Relaxed structures from a DFT study of an O vacancy near the interface of amorphous SiO2 on amorphous InGaZnO4 (model 2)

They can include metastable forms and reference structures, such as a clean host or a free molecule. Learned potentials proposed many of the starting structures, and made any amorphous part.

A periodic cell (Ga20In20O149Si35Zn20), relaxed in r2SCAN:
244
Lattice="11 0 0 0 11 0 0 0 26.7144" pbc="T T T"
O 7.006 1.402 0.138
In 8.388 5.732 0.077
In 0.034 9.012 0.088
O 3.56 9.082 0.079
Zn 9.042 1.136 0.231
O 7.273 3.898 0.505
Zn 10.731 3.509 0.614
O 6.732 6.873 0.756
O 6.829 9.451 0.916
Zn 5.923 0.137 0.99
O 9.775 10.534 0.998
Ga 2.577 10.528 1.082
Zn 2.722 7.583 1.214
O 9.783 7.817 1.337
Zn 2.36 2.554 1.718
O 3.983 6.248 1.684
O 4.253 0.03 1.795
O 9.546 2.398 1.782
O 1.504 9.166 1.793
O 1.02 4.075 2.016
O 1.645 0.844 2.144
O 9.074 5.314 2.087
In 8.522 9.22 2.282
Zn 10.58 0.726 2.442
Zn 10.724 6.521 2.359
In 7.899 3.421 2.581
In 5.736 6.662 2.606
O 3.55 3.334 2.942
O 1.502 6.829 2.937
In 2.849 5.247 3.177
O 6.603 1.991 3.356
O 7.483 7.634 3.466
Ga 4.569 10.256 3.472
O 8.94 10.823 3.54
O 6.755 5.056 3.641
Ga 1.643 8.579 3.628
O 3.546 8.746 3.712
In 0.067 3.607 3.802
Ga 8.496 5.969 3.833
O 6.369 10.182 3.762
Zn 4.818 2.394 4.01
O 0.171 1.631 4.238
Zn 1.923 0.817 4.25
Ga 7.36 0.663 4.431
O 9.145 4.055 4.399
O 4.439 6.253 4.417
O 10.076 6.711 4.422
O 3.86 0.627 4.486
O 0.92 10.004 4.598
Zn 10.084 0.098 5.145
O 1.545 4.638 5.073
Zn 6.882 8.675 5.121
Ga 5.729 5.136 5.327
Ga 3.719 7.713 5.459
O 1.792 7.774 5.544
O 4.564 3.638 5.587
O 8.627 1.343 5.652
O 5.028 9.014 5.97
Ga 2.764 3.615 6.127
In 0.247 6.329 6.121
O 6.639 6.729 6.122
O 8.305 9.572 6.096
O 6.168 0.966 6.233
O 2.363 1.797 6.282
In 9.025 3.246 6.413
O 7.036 4.221 6.407
Ga 1.086 9.475 6.449
In 4.293 0.08 6.511
O 10.984 10.968 6.915
O 3.971 6.674 7.034
O 9.543 5.305 7.122
Zn 7.848 0.389 7.288
Zn 6.139 2.688 7.267
Ga 7.726 5.793 7.32
O 2.682 9.887 7.255
Ga 0.883 1.482 7.405
O 10.882 3.019 7.41
O 10.86 8.319 7.434
Zn 5.564 7.747 7.495
Ga 9.041 8.84 7.575
O 2.799 4.115 7.887
O 8.028 2.274 8.132
O 1.053 6.094 8.182
O 8.191 7.402 8.347
Ga 2.955 5.952 8.357
O 4.407 0.624 8.586
Zn 10.975 4.507 8.665
O 8.355 10.126 8.782
Zn 3.321 2.502 8.854
O 5.388 3.069 9
O 1.647 1.43 9.084
O 7.166 5.253 9.065
O 5.399 8.741 9.057
Ga 0.64 7.82 9.22
In 3.522 9.72 9.169
O 2.551 7.756 9.542
Ga 8.574 2.708 9.813
O 4.139 5.756 9.813
Ga 8.687 6.184 9.814
Ga 5.629 4.652 9.915
O 0.474 9.58 10.025
Zn 9.809 10.584 10.019
O 9.466 4.393 10.146
O 9.936 1.516 10.168
O 10.306 7.075 10.232
In 7.014 8.968 10.297
In 5.254 1.353 10.426
Ga 0.67 1.999 10.508
O 3.661 2.644 10.835
O 1.015 3.819 10.827
O 7.329 2.17 11.106
Ga 3.668 7.092 11.125
O 3.468 10.599 11.056
O 7.851 7.138 11.173
O 6.072 10.637 11.319
O 8.705 9.758 11.524
Ga 2.715 3.921 11.647
O 5.881 4.75 11.748
In 1.541 10.121 11.729
Zn 10.553 4.688 11.903
O 5.268 7.875 11.871
O 0.887 1.109 12.091
O 2.95 5.692 12.228
In 9.629 7.961 12.241
O 2.674 8.274 12.272
In 7.612 0.42 12.442
Zn 6.902 3.407 12.68
O 10.739 6.312 12.85
In 6.655 6.429 12.767
In 4.369 9.659 12.757
Zn 1.433 7.047 13.149
O 0.269 9.079 13.286
O 2.578 3.413 13.418
O 6.152 1.854 13.489
O 8.056 4.767 13.529
O 10.323 3.505 13.618
O 8.983 0.777 13.835
O 8.122 7.611 13.821
O 2.415 10.495 13.795
In 0.918 2.117 13.875
O 5.566 10.493 14.202
In 3.437 5.079 14.252
O 5.247 6.22 14.414
Si 1.106 9.861 14.473
Si 9.153 4.139 14.58
Si 5.584 1.011 14.765
O 0.142 0.076 14.996
Si 9.5 0.022 15.135
O 2.126 6.499 15.051
O 4.133 1.558 15.259
Si 8.119 8.148 15.345
O 8.893 9.551 15.312
O 8.272 3.065 15.424
O 3.979 8.228 15.625
O 1.595 2.476 15.724
Si 5.259 7.237 15.712
O 1.393 8.911 15.742
O 9.815 5.06 15.768
O 6.555 8.158 15.8
O 6.585 1.173 16.048
Si 2.468 7.752 16.036
Si 3.116 2.428 16.146
O 3.812 4.009 16.165
O 9.178 0.83 16.487
Si 7.968 1.894 16.488
O 8.845 7.297 16.493
O 5.061 6.227 16.967
Si 9.33 5.887 17.084
Si 4.602 4.752 17.434
O 2.465 7.458 17.611
O 3.104 1.984 17.686
O 5.859 3.867 17.839
O 8.127 5.125 17.854
O 7.962 2.467 17.999
O 10.434 6.216 18.221
O 0.702 0.798 18.459
Si 7.344 3.867 18.491
O 3.615 4.843 18.682
Si 1.968 1.8 18.816
Si 2.499 7.928 19.161
O 1.353 3.218 19.295
O 2.944 9.471 19.338
O 9.768 9.846 19.393
Si 10.844 0.065 19.646
Si 10.763 6.615 19.766
O 1.048 7.591 19.768
O 2.863 1.099 19.978
O 3.575 7.076 20.002
O 7.314 3.928 20.098
Si 3.758 5.489 20.17
O 10.004 1.199 20.463
O 0.079 5.208 20.538
O 9.606 7.497 20.527
Si 2.58 10.588 20.473
O 0.988 10.472 20.648
Si 1.21 4.044 20.684
O 5.217 5.304 20.777
Si 9.194 9.068 20.773
O 2.611 4.785 21.052
Si 6.468 4.486 21.365
O 0.952 2.928 21.824
O 7.816 0.522 21.901
Si 9.436 0.649 21.886
O 3.342 10.383 21.852
O 9.902 10.046 21.961
O 5.876 3.266 22.234
O 7.367 5.484 22.233
O 5.809 9.757 22.185
Si 7.418 9.93 22.183
Si 4.555 10.513 22.89
O 10.015 1.608 23.042
O 5.005 1.023 23.243
Si 0.468 2.318 23.229
O 9.643 4.977 23.418
O 8.829 7.391 23.383
Si 8.274 5.862 23.518
Si 5.349 2.558 23.569
O 7.889 9.722 23.748
O 1.39 1.234 24.027
O 3.968 3.229 24.157
O 0.532 3.519 24.292
O 0.955 6.04 24.284
O 4.022 9.852 24.257
Si 8.908 8.642 24.418
Si 10.803 4.924 24.521
O 6.488 2.754 24.721
O 3.26 7.34 24.775
O 7.549 5.601 24.906
O 10.353 9.127 24.865
Si 4.061 8.648 25.325
Si 2.105 6.37 25.377
O 5.633 8.278 25.456
Si 1.221 1.266 25.656
Si 3.495 3.483 25.682
O 2.816 4.94 25.845
O 8.204 8.135 25.821
O 10.25 4.935 26.067
O 10.802 1.829 26.2
O 1.557 10.805 26.249
O 2.398 2.355 26.259
Si 6.396 2.859 26.343
O 4.795 3.15 26.637
O 1.366 7.128 26.598
Si 6.773 8.219 26.564

A periodic cell (Ga20In20O149Si35Zn20), relaxed in r2SCAN:
244
Lattice="11 0 0 0 11 0 0 0 26.7144" pbc="T T T"
O 4.865 3.09 0.003
In 8.371 5.788 0.091
In 10.998 8.986 0.075
O 3.468 9.081 0.073
Zn 9.082 1.172 0.235
O 7.059 1.397 0.159
O 7.333 3.904 0.489
Zn 10.677 3.611 0.669
O 6.682 6.869 0.791
Zn 5.923 0.203 1.04
O 6.707 9.445 1.042
O 9.768 10.537 0.977
Ga 2.538 10.556 1.058
Zn 2.658 7.58 1.204
O 9.759 7.81 1.349
O 3.952 6.303 1.735
O 4.223 0.04 1.781
O 9.55 2.418 1.828
Zn 2.313 2.583 1.76
O 1.455 9.187 1.766
O 0.992 4.122 2.063
O 9.051 5.325 2.107
O 1.618 0.857 2.155
In 8.5 9.227 2.282
Zn 10.69 6.524 2.402
Zn 10.564 0.73 2.455
In 7.884 3.434 2.593
In 5.707 6.691 2.654
O 1.475 6.859 2.932
O 3.524 3.36 2.963
In 2.821 5.273 3.204
O 6.577 1.99 3.338
O 7.472 7.644 3.491
Ga 4.547 10.269 3.456
O 8.923 10.83 3.533
Ga 1.624 8.601 3.618
O 6.731 5.062 3.658
O 3.52 8.767 3.725
In 0.04 3.606 3.833
O 6.341 10.196 3.792
Ga 8.47 5.973 3.861
Zn 4.796 2.407 4.01
Zn 1.908 0.822 4.264
O 0.158 1.632 4.266
Ga 7.335 0.677 4.439
O 9.118 4.061 4.421
O 4.42 6.261 4.447
O 10.058 6.708 4.443
O 3.846 0.636 4.483
O 0.897 10.008 4.599
O 1.53 4.643 5.094
Zn 6.867 8.691 5.136
Zn 10.064 0.091 5.152
Ga 5.712 5.134 5.348
Ga 3.696 7.724 5.478
O 1.773 7.776 5.546
O 8.613 1.345 5.649
O 4.55 3.636 5.599
O 5.018 9.009 5.989
Ga 2.752 3.612 6.142
In 0.235 6.325 6.139
O 6.637 6.722 6.136
O 8.304 9.569 6.108
O 6.16 0.963 6.232
O 2.358 1.79 6.291
In 9.017 3.24 6.432
O 7.022 4.214 6.421
In 4.282 0.076 6.505
Ga 1.071 9.466 6.452
O 10.972 10.958 6.922
O 3.957 6.67 7.044
O 9.535 5.296 7.139
Zn 7.845 0.375 7.291
Zn 6.135 2.674 7.272
Ga 7.719 5.783 7.334
O 2.672 9.875 7.251
Ga 0.879 1.467 7.413
O 10.88 3.006 7.416
O 10.851 8.305 7.441
Zn 5.559 7.731 7.502
Ga 9.033 8.826 7.588
O 2.791 4.103 7.905
O 8.03 2.253 8.137
O 1.051 6.08 8.188
Ga 2.954 5.942 8.371
O 8.183 7.391 8.369
O 4.411 0.593 8.582
Zn 0.003 4.479 8.684
O 8.354 10.113 8.792
Zn 3.325 2.487 8.866
O 5.383 3.04 9.003
O 1.654 1.411 9.087
O 7.174 5.225 9.076
O 5.4 8.704 9.074
Ga 0.646 7.8 9.223
In 3.526 9.688 9.16
O 2.558 7.728 9.549
Ga 8.587 2.672 9.819
O 4.148 5.733 9.816
Ga 8.704 6.147 9.819
Ga 5.633 4.622 9.915
O 0.486 9.557 10.024
Zn 9.817 10.554 10.026
O 9.951 1.486 10.177
O 9.48 4.357 10.15
O 10.315 7.049 10.232
In 7.027 8.918 10.304
In 5.253 1.301 10.425
Ga 0.686 1.972 10.522
O 3.674 2.608 10.849
O 1.043 3.795 10.819
O 3.49 10.568 11.05
O 7.331 2.112 11.093
Ga 3.698 7.061 11.134
O 7.877 7.093 11.187
O 6.082 10.59 11.324
O 8.722 9.709 11.525
Ga 2.736 3.895 11.658
O 5.873 4.715 11.749
In 1.564 10.095 11.724
Zn 10.574 4.634 11.907
O 5.301 7.834 11.88
O 0.916 1.08 12.097
O 2.986 5.662 12.245
In 9.665 7.917 12.243
O 2.703 8.248 12.276
In 7.626 0.367 12.443
Zn 6.873 3.343 12.646
O 10.787 6.265 12.835
In 6.693 6.375 12.771
In 4.395 9.623 12.756
Zn 1.477 6.998 13.155
O 0.294 9.053 13.278
O 2.606 3.388 13.431
O 6.176 1.795 13.496
O 10.331 3.362 13.549
O 8.075 4.661 13.473
O 8.191 7.528 13.841
O 2.432 10.489 13.786
O 8.961 0.669 13.876
In 0.989 2.056 13.906
O 5.59 10.439 14.211
In 3.489 5.039 14.27
O 5.307 6.178 14.42
Si 9.165 4.008 14.507
Si 1.131 9.836 14.464
Si 5.614 0.955 14.775
O 0.168 0.047 15.004
O 2.19 6.473 15.057
Si 9.527 10.947 15.169
O 4.169 1.519 15.266
O 8.301 2.986 15.43
Si 8.208 8.052 15.37
O 8.999 9.447 15.373
O 9.875 4.964 15.616
O 4.045 8.219 15.574
Si 5.319 7.22 15.7
O 1.442 8.883 15.72
O 1.665 2.441 15.762
O 6.643 8.098 15.816
Si 2.538 7.746 16.017
O 6.604 1.112 16.065
Si 3.186 2.392 16.185
O 3.886 3.974 16.192
O 9.193 0.758 16.518
Si 7.986 1.829 16.511
O 8.941 7.173 16.503
Si 9.5 5.736 16.98
O 5.081 6.236 16.961
Si 4.675 4.755 17.443
O 2.558 7.502 17.596
O 3.218 1.937 17.726
O 5.978 3.934 17.83
O 8.367 5.001 17.878
O 10.789 5.962 17.931
O 7.963 2.4 18.024
O 0.819 0.788 18.471
Si 7.444 3.843 18.515
O 3.702 4.846 18.701
Si 2.074 1.774 18.853
O 10.17 9.643 18.954
Si 2.511 7.922 19.155
O 1.478 3.204 19.296
Si 8.818 8.709 19.337
O 2.803 9.487 19.4
Si 10.851 6.442 19.494
Si 10.889 10.964 19.527
O 1.084 7.454 19.72
O 9.494 7.262 19.82
O 3.642 7.128 19.979
O 2.888 1.068 20.067
O 7.362 3.938 20.125
O 9.735 0.953 20.154
Si 3.83 5.543 20.168
O 0.085 5.125 20.426
Si 2.507 10.58 20.57
Si 1.291 4.061 20.657
O 5.294 5.386 20.774
O 0.888 10.555 20.774
O 2.657 4.857 21.035
Si 6.526 4.552 21.386
Si 9.181 0.679 21.639
O 1.013 3.001 21.834
O 8.78 10.058 21.777
O 3.383 10.316 21.88
O 7.68 1.086 22.203
O 7.454 5.531 22.248
O 5.851 3.386 22.275
O 5.955 9.977 22.43
O 10.244 1.229 22.7
Si 7.451 10.507 22.692
Si 4.536 10.598 22.962
Si 0.328 2.333 23.121
O 4.858 1.15 23.274
O 8.196 7.835 23.402
O 9.753 5.86 23.526
Si 8.163 6.202 23.544
Si 5.335 2.659 23.6
O 10.608 3.485 23.966
O 1.393 1.584 24.092
O 7.911 10.247 24.233
O 4.01 3.373 24.254
O 1.191 5.594 24.339
O 3.999 9.903 24.308
Si 10.686 5.001 24.492
Si 8.744 8.857 24.552
O 6.507 2.756 24.734
O 3.233 7.347 24.754
O 10.299 9.032 24.846
O 7.527 5.703 24.917
Si 4.01 8.66 25.334
Si 2.174 6.294 25.415
O 5.582 8.303 25.508
Si 1.234 1.418 25.7
Si 3.585 3.546 25.802
O 8.146 8.263 25.96
O 3.021 5.028 26.064
O 10.219 4.99 26.069
O 10.815 1.954 26.25
O 1.572 10.929 26.206
O 2.405 2.486 26.335
Si 6.456 2.846 26.356
O 1.33 7.101 26.538
Si 6.686 8.246 26.653

A periodic cell (Ga20In20O149Si35Zn20, charge +1, net moment 1 μB), relaxed in r2SCAN:
244
Lattice="11 0 0 0 11 0 0 0 26.7144" pbc="T T T"
In 8.403 5.817 0.13
In 0.047 8.95 0.065
O 3.444 9.049 0.053
O 7.101 1.394 0.18
Zn 9.094 1.124 0.26
O 7.319 3.929 0.497
Zn 10.675 3.572 0.677
O 6.741 6.962 0.785
O 9.814 10.485 0.979
O 6.758 9.533 1.061
Ga 2.569 10.525 1.069
Zn 2.674 7.547 1.211
O 9.75 7.722 1.26
Zn 6.068 0.355 1.411
O 3.98 6.27 1.718
O 9.552 2.379 1.833
Zn 2.317 2.546 1.776
O 1.466 9.151 1.769
O 4.245 10.988 1.808
O 0.998 4.082 2.061
O 9.071 5.284 2.115
O 1.629 0.821 2.153
In 8.536 9.168 2.266
Zn 10.707 6.482 2.379
Zn 10.582 0.689 2.462
In 7.884 3.398 2.583
In 5.735 6.659 2.631
O 3.567 3.339 2.922
O 1.487 6.821 2.919
O 6.555 1.855 3.2
In 2.846 5.242 3.198
O 7.497 7.603 3.49
Ga 4.519 10.214 3.483
O 8.92 10.779 3.524
O 6.738 5.016 3.645
Ga 1.614 8.56 3.628
O 3.506 8.713 3.732
In 0.047 3.582 3.841
O 6.324 10.158 3.79
Ga 8.488 5.929 3.868
Zn 4.792 2.357 4.001
Zn 1.903 0.791 4.283
O 0.157 1.603 4.257
Ga 7.332 0.622 4.439
O 9.113 4.026 4.415
O 4.435 6.236 4.437
O 10.081 6.674 4.426
O 3.839 0.604 4.495
O 0.889 9.977 4.6
O 1.545 4.616 5.081
Zn 6.873 8.65 5.136
Zn 10.057 0.068 5.151
Ga 5.714 5.111 5.343
Ga 3.698 7.692 5.477
O 8.603 1.334 5.621
O 4.558 3.6 5.575
O 1.771 7.75 5.551
O 5.014 8.99 5.98
Ga 2.761 3.587 6.137
In 0.24 6.31 6.142
O 6.638 6.707 6.131
O 8.298 9.561 6.106
O 6.157 0.956 6.212
O 2.349 1.773 6.29
In 9.012 3.223 6.431
O 7.019 4.2 6.424
In 4.285 0.057 6.516
Ga 1.069 9.453 6.458
O 10.968 10.95 6.92
O 3.965 6.648 7.043
O 9.532 5.285 7.126
Zn 7.842 0.366 7.285
Zn 6.128 2.662 7.281
Ga 7.716 5.772 7.338
O 2.668 9.865 7.257
Ga 0.875 1.458 7.421
O 10.874 2.998 7.414
O 10.85 8.297 7.448
Zn 5.553 7.725 7.506
Ga 9.032 8.819 7.588
O 2.803 4.091 7.894
O 8.029 2.239 8.133
O 1.051 6.07 8.195
Ga 2.954 5.927 8.371
O 8.182 7.382 8.364
O 4.406 0.601 8.584
Zn 10.979 4.482 8.675
O 8.354 10.109 8.79
Zn 3.317 2.485 8.876
O 5.386 3.042 9.015
O 1.642 1.417 9.1
O 7.172 5.223 9.084
O 5.397 8.72 9.067
Ga 0.645 7.8 9.233
In 3.516 9.697 9.17
O 2.556 7.732 9.55
Ga 8.583 2.683 9.813
O 4.143 5.734 9.822
Ga 8.695 6.159 9.828
Ga 5.63 4.626 9.931
O 0.491 9.562 10.037
Zn 9.823 10.558 10.013
O 9.94 1.491 10.189
O 9.479 4.367 10.15
O 10.31 7.056 10.243
In 7.017 8.938 10.308
In 5.247 1.314 10.434
Ga 0.674 1.983 10.535
O 1.031 3.801 10.846
O 3.669 2.625 10.857
O 7.333 2.147 11.098
Ga 3.684 7.077 11.129
O 3.485 10.59 11.056
O 7.868 7.113 11.193
O 6.088 10.612 11.334
O 8.724 9.732 11.527
Ga 2.728 3.905 11.671
In 1.558 10.116 11.741
O 5.874 4.735 11.767
Zn 10.572 4.667 11.914
O 5.289 7.854 11.874
O 0.903 1.101 12.119
O 2.963 5.683 12.24
In 9.648 7.94 12.251
O 2.695 8.269 12.278
In 7.654 0.406 12.421
Zn 6.894 3.376 12.665
In 6.675 6.408 12.781
In 4.395 9.646 12.753
O 10.761 6.291 12.86
Zn 1.45 7.043 13.153
O 0.287 9.067 13.304
O 6.204 1.81 13.494
O 2.601 3.417 13.453
O 8.064 4.715 13.523
O 10.338 3.442 13.616
O 2.429 10.496 13.807
O 8.959 0.726 13.886
In 0.969 2.097 13.917
O 8.157 7.576 13.854
O 5.568 10.459 14.227
In 3.468 5.097 14.256
O 5.274 6.241 14.436
Si 1.123 9.859 14.485
Si 9.163 4.083 14.562
Si 5.624 0.979 14.768
O 0.161 0.077 15.015
O 2.155 6.508 15.068
O 4.186 1.574 15.246
Si 9.52 10.991 15.171
Si 8.156 8.117 15.375
O 8.97 9.499 15.38
O 8.3 3.04 15.466
O 9.838 5.035 15.713
Si 5.289 7.264 15.728
O 4.003 8.246 15.656
O 1.664 2.454 15.778
O 6.592 8.177 15.824
O 1.411 8.919 15.764
Si 2.49 7.764 16.048
O 6.609 1.135 16.068
Si 3.198 2.444 16.152
O 3.872 4.033 16.178
O 9.197 0.797 16.534
Si 7.983 1.863 16.517
O 8.842 7.245 16.544
Si 9.396 5.826 17.049
O 5.103 6.261 16.992
Si 4.656 4.783 17.446
O 2.477 7.477 17.631
O 3.264 2.013 17.706
O 5.923 3.916 17.86
O 8.265 5.064 17.925
O 7.952 2.425 18.039
O 10.598 6.129 18.098
O 0.876 0.805 18.398
Si 7.393 3.852 18.531
O 3.678 4.872 18.707
Si 2.117 1.825 18.809
O 10.111 9.725 19.092
Si 2.492 7.92 19.179
O 1.45 3.211 19.294
O 2.798 9.492 19.391
Si 10.956 0.063 19.488
Si 10.819 6.503 19.658
O 1.065 7.509 19.807
O 2.925 1.097 20.015
O 3.617 7.125 20.012
Si 9.031 8.892 19.991
O 9.796 1.075 20.075
O 7.339 3.924 20.147
Si 3.812 5.535 20.185
O 9.557 7.386 20.267
O 0.077 5.134 20.494
Si 2.547 10.619 20.534
Si 1.276 4.044 20.675
O 5.266 5.365 20.814
O 0.917 10.639 20.75
O 2.643 4.833 21.051
Si 6.506 4.53 21.412
O 8.803 9.942 21.424
Si 9.216 0.74 21.517
O 0.988 2.942 21.817
O 3.422 10.357 21.838
O 7.677 0.931 21.984
O 5.876 3.329 22.286
O 7.435 5.513 22.273
O 5.965 9.854 22.361
Si 7.452 10.392 22.537
O 10.197 1.191 22.668
Si 4.564 10.542 22.948
Si 0.319 2.289 23.123
O 5.008 1.057 23.281
O 8.264 7.825 23.335
O 9.768 5.81 23.51
Si 8.188 6.187 23.546
Si 5.378 2.601 23.622
O 10.596 3.44 23.952
O 8.126 10.248 23.977
O 1.357 1.504 24.081
O 4.017 3.255 24.248
O 3.981 9.825 24.247
O 1.203 5.539 24.34
Si 10.694 4.958 24.497
Si 8.829 8.836 24.498
O 6.552 2.749 24.742
O 3.274 7.284 24.762
O 10.38 8.954 24.807
O 7.565 5.778 24.945
Si 4.016 8.623 25.334
Si 2.201 6.235 25.416
O 5.602 8.355 25.516
Si 1.228 1.364 25.707
Si 3.599 3.47 25.799
O 8.14 8.421 25.901
O 3.049 4.959 26.039
O 10.215 4.944 26.063
O 10.813 1.915 26.242
O 1.57 10.878 26.213
O 2.408 2.425 26.318
Si 6.485 2.828 26.373
O 1.357 7.041 26.535
O 4.883 3.03 26.709
Si 6.713 8.353 26.659

A periodic cell (Ga20In20O149Si35Zn20, charge +1, net moment 1 μB), relaxed in r2SCAN:
244
Lattice="11 0 0 0 11 0 0 0 26.7144" pbc="T T T"
In 10.965 9.013 0.024
In 8.409 5.894 0.148
O 3.36 9.011 0.113
O 7.097 1.432 0.239
Zn 9.081 1.158 0.287
O 7.281 3.998 0.575
Zn 10.662 3.6 0.677
O 6.695 7.011 0.773
O 9.762 10.51 1.007
O 6.697 9.577 1.078
Ga 2.503 10.511 1.092
Zn 2.575 7.495 1.217
O 9.691 7.731 1.199
Zn 6.051 0.406 1.5
O 3.932 6.241 1.697
Zn 2.311 2.525 1.78
O 1.367 9.142 1.766
O 4.197 10.997 1.799
O 9.548 2.418 1.867
O 1.008 4.069 2.049
O 9.069 5.322 2.131
O 1.587 0.818 2.162
In 8.481 9.19 2.261
Zn 10.666 6.54 2.376
Zn 10.546 0.695 2.492
In 7.874 3.426 2.624
In 5.693 6.652 2.605
O 3.572 3.335 2.899
O 1.452 6.819 2.921
O 6.535 1.866 3.205
In 2.817 5.227 3.198
O 7.458 7.625 3.474
Ga 4.478 10.22 3.474
O 8.886 10.786 3.542
O 6.723 5.04 3.649
Ga 1.57 8.566 3.631
O 3.464 8.72 3.713
In 0.021 3.586 3.816
O 6.288 10.186 3.779
Ga 8.464 5.969 3.878
Zn 4.768 2.364 4.016
Zn 1.876 0.805 4.309
O 0.131 1.615 4.271
O 9.106 4.063 4.427
O 4.413 6.248 4.419
O 10.047 6.739 4.433
O 3.814 0.611 4.497
Ga 7.303 0.636 4.463
O 0.863 9.99 4.608
O 1.524 4.622 5.066
Zn 6.851 8.668 5.126
Zn 10.029 0.075 5.166
Ga 5.692 5.132 5.345
Ga 3.674 7.7 5.463
O 1.749 7.76 5.546
O 8.588 1.361 5.625
O 4.531 3.623 5.568
O 4.99 9.001 5.96
Ga 2.736 3.604 6.14
In 0.211 6.328 6.143
O 6.625 6.725 6.122
O 8.271 9.58 6.108
O 6.145 0.97 6.206
O 2.328 1.788 6.286
In 9.01 3.247 6.441
O 7 4.215 6.419
In 4.273 0.065 6.516
Ga 1.052 9.467 6.464
O 10.953 10.966 6.928
O 3.956 6.652 7.027
O 9.517 5.306 7.119
Zn 7.839 0.387 7.297
Zn 6.127 2.676 7.284
Ga 7.702 5.79 7.334
O 2.655 9.875 7.258
Ga 0.862 1.474 7.429
O 10.87 3.019 7.426
O 10.834 8.313 7.448
Zn 5.536 7.742 7.495
Ga 9.014 8.834 7.588
O 2.786 4.107 7.897
O 8.024 2.257 8.133
O 1.046 6.089 8.187
Ga 2.95 5.947 8.369
O 8.168 7.397 8.363
O 4.404 0.614 8.577
Zn 0.011 4.488 8.703
O 8.351 10.126 8.792
Zn 3.317 2.503 8.878
O 5.378 3.056 9.011
O 1.647 1.429 9.097
O 7.174 5.228 9.079
O 5.394 8.74 9.053
Ga 0.643 7.816 9.233
In 3.51 9.713 9.172
O 2.556 7.742 9.543
Ga 8.591 2.695 9.814
O 4.147 5.751 9.813
Ga 8.696 6.167 9.821
Ga 5.631 4.638 9.929
O 0.497 9.574 10.042
Zn 9.824 10.567 10.017
O 9.485 4.378 10.149
O 9.95 1.503 10.179
O 10.309 7.067 10.235
In 7.009 8.938 10.311
In 5.245 1.324 10.435
Ga 0.683 1.995 10.536
O 1.041 3.82 10.826
O 3.669 2.639 10.859
O 7.336 2.154 11.088
Ga 3.693 7.091 11.128
O 3.492 10.608 11.054
O 7.874 7.119 11.189
O 6.093 10.623 11.325
O 8.729 9.735 11.524
Ga 2.735 3.928 11.671
In 1.566 10.129 11.748
O 5.879 4.749 11.763
Zn 10.582 4.68 11.912
O 5.304 7.87 11.861
O 0.916 1.115 12.118
O 2.979 5.704 12.241
In 9.659 7.948 12.25
O 2.712 8.286 12.275
In 7.658 0.41 12.423
Zn 6.906 3.389 12.652
O 10.788 6.308 12.848
In 6.689 6.418 12.782
In 4.407 9.66 12.755
Zn 1.463 7.077 13.183
O 0.315 9.068 13.323
O 6.225 1.822 13.482
O 2.601 3.449 13.451
O 8.083 4.725 13.502
O 10.343 3.438 13.585
O 8.177 7.585 13.848
O 2.45 10.512 13.804
O 8.981 0.729 13.87
In 0.981 2.111 13.918
O 5.601 10.472 14.213
In 3.478 5.125 14.263
O 5.297 6.259 14.436
Si 9.177 4.083 14.541
Si 1.149 9.877 14.498
Si 5.644 0.993 14.757
O 0.181 0.098 15.008
O 2.189 6.547 15.099
Si 9.538 0.001 15.163
O 4.198 1.587 15.207
O 8.307 3.05 15.447
Si 8.2 8.117 15.375
O 8.998 9.507 15.367
O 4.048 8.281 15.641
O 9.881 5.024 15.677
Si 5.32 7.281 15.731
O 1.691 2.486 15.769
O 6.64 8.166 15.841
O 1.455 8.957 15.785
O 6.617 1.157 16.063
Si 3.229 2.466 16.126
Si 2.542 7.808 16.075
O 3.92 4.046 16.162
O 9.209 0.813 16.518
Si 7.996 1.879 16.511
O 8.92 7.241 16.515
Si 9.479 5.823 17.022
O 5.096 6.285 16.992
Si 4.687 4.795 17.445
O 3.312 2.032 17.674
O 2.573 7.558 17.664
O 5.981 3.975 17.862
O 8.353 5.074 17.919
O 7.976 2.447 18.029
O 10.722 6.097 18.027
O 0.929 0.804 18.335
Si 7.455 3.885 18.526
O 3.703 4.839 18.705
Si 2.15 1.824 18.759
O 10.276 9.666 18.918
Si 2.574 7.901 19.239
O 1.463 3.19 19.266
Si 10.978 0.05 19.404
Si 10.879 6.47 19.602
O 2.929 9.449 19.556
O 1.144 7.449 19.817
O 9.798 0.993 20.039
O 2.992 1.108 19.952
Si 9.217 8.912 19.956
O 7.398 3.97 20.145
O 3.68 7.054 20.05
O 9.613 7.342 20.146
Si 3.81 5.456 20.206
O 0.075 5.096 20.45
Si 2.559 10.678 20.538
Si 1.247 3.991 20.657
O 0.95 10.684 20.692
O 5.23 5.218 20.889
O 2.622 4.765 21.053
Si 6.561 4.507 21.427
O 9.326 9.796 21.366
Si 9.259 0.438 21.465
O 7.659 0.707 21.764
O 0.918 2.889 21.79
O 3.323 10.62 21.959
O 6.035 3.22 22.304
O 7.4 5.529 22.327
O 5.81 9.723 22.466
O 10.076 1.147 22.65
Si 6.918 10.842 22.886
Si 4.455 10.431 23.028
Si 0.191 2.244 23.078
O 5.531 0.854 23.396
O 8.197 7.889 23.358
O 9.734 5.867 23.532
Si 8.158 6.26 23.576
Si 5.572 2.577 23.677
O 10.494 3.432 23.896
O 7.913 10.39 24.041
O 1.25 1.492 24.063
O 4.095 2.955 24.216
O 1.165 5.484 24.308
O 3.808 9.891 24.36
Si 10.637 4.938 24.47
Si 8.702 8.97 24.464
O 6.679 2.829 24.815
O 3.228 7.29 24.755
O 10.251 9.161 24.786
O 7.542 5.84 24.982
Si 2.18 6.177 25.369
Si 3.928 8.617 25.393
O 5.526 8.432 25.526
Si 1.17 1.346 25.684
Si 3.608 3.368 25.737
O 3.11 4.886 25.852
O 8.065 8.519 25.889
O 10.169 4.922 26.043
O 1.501 10.859 26.217
O 10.785 1.931 26.259
O 2.401 2.37 26.275
Si 6.504 2.872 26.449
O 1.333 6.946 26.511
O 4.882 3.008 26.688
Si 6.655 8.411 26.663
